Relaxed crystal structures

TiWC2 (P63/mmc), relaxed in r2SCAN:
{"group": "P6_3/mmc", "cell": {"a": 3.013, "c": 10.287}, "sites": [["Ti", "2a", 0, 0, 0], ["W", "2c", "1/3", "2/3", 0.25], ["C", "4f", "1/3", "2/3", 0.6232]]}

TaWC2 (P63/mmc), relaxed in r2SCAN:
{"group": "P6_3/mmc", "cell": {"a": 3.058, "c": 10.553}, "sites": [["Ta", "2a", 0, 0, 0], ["W", "2c", "1/3", "2/3", 0.25], ["C", "4f", "1/3", "2/3", 0.6261]]}

HfWC2 (P63/mmc), relaxed in r2SCAN:
{"group": "P6_3/mmc", "cell": {"a": 3.12, "c": 10.606}, "sites": [["Hf", "2a", 0, 0, 0], ["W", "2c", "1/3", "2/3", 0.25], ["C", "4f", "1/3", "2/3", 0.6299]]}

ScWC2 (P63/mmc), relaxed in r2SCAN:
{"group": "P6_3/mmc", "cell": {"a": 3.106, "c": 10.598}, "sites": [["Sc", "2a", 0, 0, 0], ["W", "2c", "1/3", "2/3", 0.25], ["C", "4f", "1/3", "2/3", 0.6335]]}

ScReC2 (P63/mmc), relaxed in r2SCAN:
{"group": "P6_3/mmc", "cell": {"a": 3.032, "c": 10.751}, "sites": [["Sc", "2a", 0, 0, 0], ["Re", "2c", "1/3", "2/3", 0.25], ["C", "4f", "1/3", "2/3", 0.6341]]}

YReC2 (P63/mmc), relaxed in r2SCAN:
{"group": "P6_3/mmc", "cell": {"a": 3.15, "c": 11.219}, "sites": [["Y", "2a", 0, 0, 0], ["Re", "2c", "1/3", "2/3", 0.25], ["C", "4f", "1/3", "2/3", 0.6431]]}

TaC (P63/mmc), relaxed in r2SCAN:
{"group": "P6_3/mmc", "cell": {"a": 3.122, "c": 10.499}, "sites": [["Ta", "2a", 0, 0, 0], ["Ta", "2c", "1/3", "2/3", 0.25], ["C", "4f", "1/3", "2/3", 0.6206]]}

TaC (P63/mmc), relaxed in PBEsol:
{"group": "P6_3/mmc", "cell": {"a": 3.109, "c": 10.425}, "sites": [["Ta", "2a", 0, 0, 0], ["Ta", "2c", "1/3", "2/3", 0.25], ["C", "4f", "1/3", "2/3", 0.6214]]}

MgReC2 (P63/mmc), relaxed in r2SCAN:
{"group": "P6_3/mmc", "cell": {"a": 2.993, "c": 10.754}, "sites": [["Mg", "2a", 0, 0, 0], ["Re", "2c", "1/3", "2/3", 0.25], ["C", "4f", "1/3", "2/3", 0.6375]]}

Hf2CSe (P63/mmc), relaxed in r2SCAN:
{"group": "P6_3/mmc", "cell": {"a": 3.435, "c": 12.407}, "sites": [["Hf", "4f", "1/3", "2/3", 0.5945], ["Se", "2c", "1/3", "2/3", 0.25], ["C", "2a", 0, 0, 0]]}
